Relaxed structures from a DFT study of Rh on Ti's site in TiSi2 (Fddd)

They can include metastable forms and reference structures, such as a clean host or a free molecule. Learned potentials proposed many of the starting structures, and made any amorphous part.

A periodic cell (RhSi64Ti31), relaxed in PBEsol:
96
Lattice="0 8.1787 -8.4994 0 -8.1787 -8.4994 -9.5211 8.1787 0" pbc="T T T"
Si -1.191 -0.698 -14.876
Ti -1.191 2.047 -14.876
Si -3.577 3.391 -14.875
Si -5.952 4.81 -14.875
Ti -8.338 6.138 -14.879
Si -8.326 8.881 -14.875
Si -2.391 1.341 -12.756
Si -4.76 2.756 -12.751
Ti -7.161 4.074 -12.76
Si -4.77 5.429 -12.755
Si -7.134 6.843 -12.755
Si -7.144 9.515 -12.751
Si -9.513 10.931 -12.756
Si 0 -2.769 -12.744
Si -2.382 -1.329 -12.744
Ti -2.384 4.095 -12.749
Ti -9.519 8.176 -12.749
Si -1.199 -4.803 -10.623
Ti -1.195 -2.043 -10.626
Si -3.572 -0.703 -10.632
Si -5.952 0.702 -10.626
Si -1.199 0.718 -10.629
Ti -8.341 2.047 -10.632
Ti -3.563 2.047 -10.62
Si -5.952 3.381 -10.626
Si -1.183 3.375 -10.629
Si -8.328 4.803 -10.626
Si -3.575 4.803 -10.626
Ti -5.952 6.136 -10.626
Ti -1.188 6.136 -10.626
Si -8.328 7.468 -10.626
Si -3.575 7.468 -10.626
Si -5.952 8.89 -10.626
Ti -8.341 10.225 -10.62
Si -8.332 12.974 -10.632
Si -2.391 -5.426 -8.496
Si -2.382 -2.757 -8.508
Si -4.758 -1.34 -8.505
Si 0 -1.316 -8.508
Ti -7.137 0.001 -8.5
Ti -2.377 -0.013 -8.507
Si -9.513 1.341 -8.496
Si -4.764 1.348 -8.511
Si -7.144 2.756 -8.5
Si -2.387 2.794 -8.478
Ti -9.519 4.095 -8.503
Ti -4.742 4.073 -8.492
Ti -0.005 4.106 -8.507
Si -7.134 5.429 -8.496
Si -2.382 5.409 -8.508
Si -4.77 6.843 -8.496
Si 0 6.85 -8.508
Ti -7.161 8.198 -8.492
Ti -2.384 8.176 -8.503
Si -9.517 9.477 -8.478
Si -4.76 9.515 -8.501
Si -7.14 10.923 -8.511
Si -7.145 13.612 -8.505
Si -1.191 -3.387 -6.376
Ti -3.565 -2.045 -6.38
Si -1.191 -0.767 -6.376
Si -5.952 -0.717 -6.375
Si -3.615 0.67 -6.402
Ti -5.94 2.046 -6.376
Rh -1.191 2.047 -6.376
Si -8.326 3.391 -6.377
Si -3.615 3.422 -6.351
Si -5.952 4.81 -6.377
Si -1.191 4.861 -6.376
Ti -8.338 6.133 -6.373
Ti -3.565 6.138 -6.373
Si -5.952 7.461 -6.377
Si -8.288 8.849 -6.351
Si -3.577 8.881 -6.377
Ti -5.964 10.225 -6.376
Si -8.288 11.601 -6.402
Ti -4.742 0.019 -4.261
Si -2.386 1.299 -4.275
Ti -7.137 4.092 -4.252
Ti -4.766 8.18 -4.252
Si -9.517 10.973 -4.274
Si 0 -2.757 -4.244
Si -2.382 -1.316 -4.245
Ti -0.005 -0.013 -4.246
Si -4.764 2.744 -4.241
Ti -2.377 4.106 -4.246
Si -4.758 5.433 -4.247
Si -7.145 6.839 -4.247
Si -7.14 9.527 -4.242
Si -1.183 0.718 -2.124
Ti -3.563 2.046 -2.132
Si -5.952 3.391 -2.127
Si -3.572 4.796 -2.12
Ti -5.952 6.136 -2.127
Si -8.332 7.476 -2.12
Ti -4.766 4.092 -0.001
